Relaxed surfaces of LaCoGe (P213)

Miller indices refer to the conventional cell with roughly a = 6.3 Å. A slab's termination, or an adsorbate's site, needn't be the most stable one. Unless it was free, the lattice is the bulk crystal's, which may come from another functional.

A (110) slab (12 Co, 12 Ge and 12 La atoms), relaxed in r2SCAN with the first 14 atoms held:
36
Lattice="6.2792 0 0 0 8.8801 0 0 0 28.5072" pbc="T T F"
La 4.085 6.66 11.807
La 0.945 4.44 12.26
La 2.195 0.884 13.144
Ge 4.119 3.605 13.144
Co 0.461 7.311 13.144
Co 5.819 2.22 13.795
Ge 5.3 0 13.978
Ge 2.16 6.66 14.529
Co 2.679 4.44 14.712
Ge 0.98 3.055 15.364
La 5.334 5.777 15.364
Co 3.6 8.229 15.364
La 4.085 2.22 16.247
La 0.945 0 16.7
La 1.123 0.191 8.141
Ge 4.103 8.013 8.506
La 2.27 5.282 8.821
Co 5.904 6.91 9.204
Ge 5.39 4.757 9.369
Co 0.169 2.79 9.712
Ge 2.34 2.273 10.127
Co 2.627 8.826 10.076
Co 3.879 3.845 10.806
La 5.261 1.203 10.869
Ge 0.981 7.439 10.943
La 2.121 5.457 17.639
Ge 4.121 8.101 17.564
Co 0.74 2.815 17.702
Ge 5.48 4.387 18.38
Co 5.767 6.714 18.431
Co 3.309 3.87 18.795
Ge 2.25 1.903 19.138
Co 2.764 8.63 19.303
La 5.409 1.378 19.686
Ge 0.964 7.527 20.001
La 4.263 6.469 20.366

A (210) slab (16 Co, 16 Ge and 16 La atoms), relaxed in r2SCAN with the first 22 atoms held:
48
Lattice="6.2792 0 0 0 14.0406 0 0 0 26.4606" pbc="T T F"
Co 2.679 1.61 11.208
Ge 0.98 0.09 11.388
La 2.195 7.157 11.404
Ge 2.16 3.774 11.736
La 0.945 10.81 11.69
Ge 5.3 6.054 11.916
La 4.085 13.059 11.962
La 5.334 2.672 12.249
Ge 4.119 9.739 12.264
Co 5.819 8.218 12.444
Co 3.6 4.998 13.024
Co 0.461 13.254 13.436
Co 2.679 10.034 14.017
La 2.195 1.54 14.212
Ge 0.98 8.514 14.196
La 0.945 5.194 14.498
Ge 2.16 12.198 14.545
Ge 5.3 0.438 14.724
La 4.085 7.443 14.771
Ge 4.119 4.122 15.072
La 5.334 11.096 15.057
Co 5.819 2.602 15.252
Ge 0.507 5.154 8.278
Ge 2.683 8.794 8.73
La 2.336 12.475 8.663
La 0.923 2.075 9.001
Co 2.136 6.608 8.952
Co 1.2 10.492 9.054
Ge 5.446 11.602 9.135
La 3.84 4.637 9.193
La 5.671 8.216 9.296
Ge 4.082 1.326 9.397
Co 5.753 13.85 9.688
Co 3.626 10.451 10.049
Co 0.507 4.891 10.536
Co 3.646 13.362 15.924
Co 0.487 7.801 16.411
Co 2.614 4.403 16.772
Ge 0.942 2.886 17.064
La 2.531 10.037 17.165
Ge 2.306 6.651 17.326
La 0.7 13.616 17.268
Co 4.339 7.761 17.407
La 4.063 2.137 17.459
Co 5.276 11.645 17.509
Ge 5.822 9.459 17.731
La 5.475 5.778 17.798
Ge 3.646 13.098 18.182

A (100) slab (8 Co, 8 Ge and 8 La atoms), relaxed in r2SCAN:
24
Lattice="6.2792 0 0 0 6.2792 0 0 0 27.2773" pbc="T T F"
La 2.065 5.3 7.992
Ge 1.107 2.29 8.349
Co 0.362 0.18 8.67
Ge 4.884 5.328 9.534
La 4.156 2.219 9.561
Co 0.426 3.975 9.745
Co 3.396 5.861 11.11
La 0.99 0.986 11.372
Ge 1.962 4.12 11.428
Ge 4.175 0.996 12.704
La 5.213 4.149 12.73
Co 2.652 2.673 13.035
Co 5.791 0.467 14.242
La 2.073 5.269 14.547
Ge 1.036 2.144 14.573
Ge 5.101 5.299 15.849
La 4.129 2.154 15.905
Co 0.256 3.557 16.168
Co 3.565 5.444 17.532
La 1.017 0.92 17.716
Ge 1.744 4.091 17.743
Co 3.502 2.96 18.608
Ge 4.247 0.849 18.928
La 5.205 4.119 19.285

A (211) slab (16 Co, 16 Ge and 16 La atoms), relaxed in r2SCAN with the first 20 atoms held:
48
Lattice="8.8801 0 0 0 10.8758 0 0 0 25.6041" pbc="T T F"
Co 2.22 1.015 10.865
Ge 2.22 5.554 10.865
La 2.22 8.887 10.865
La 0 3.08 11.127
Co 6.009 2.079 11.241
Co 4.44 5.704 11.395
La 7.544 10.33 11.375
Ge 5.275 7.816 11.665
Co 0.651 5.704 12.523
La 3.556 3.08 12.657
Ge 1.385 0.566 12.947
Ge 0 7.816 13.111
Ge 6.66 1.929 13.429
La 6.66 5.262 13.429
Co 6.66 8.266 13.429
La 4.44 10.33 13.69
Co 1.569 9.329 13.805
La 3.104 6.705 13.939
Co 0 2.079 13.959
Ge 0.835 4.191 14.229
Ge 0.052 4.058 8.02
Ge 1.315 7.629 8.018
La 6.875 1.357 8.105
Ge 6.746 9.011 8.418
Co 6.847 3.443 8.673
Co 1.576 5.53 8.686
La 4.416 6.686 8.747
Co 0.049 9.339 8.686
La 3.153 3.002 8.918
Ge 0.885 0.509 9.149
Co 5.127 9.252 9.931
La 7.988 6.592 10.098
Ge 4.458 0.517 10.503
Ge 5.713 4.182 10.451
Co 5.159 2.045 15.208
La 7.931 10.419 15.17
Ge 5.765 8.017 15.454
Ge 4.438 4.217 15.722
Co 2.309 5.007 15.802
La 2.28 1.909 16
Co 6.15 5.786 15.953
La 8.775 6.66 16.168
Co 2.057 7.473 16.188
Ge 1.82 9.77 16.228
Co 4.028 9.283 16.317
La 7.142 2.948 16.379
Ge 5.164 0.325 16.738
La 4.212 6.74 17.617
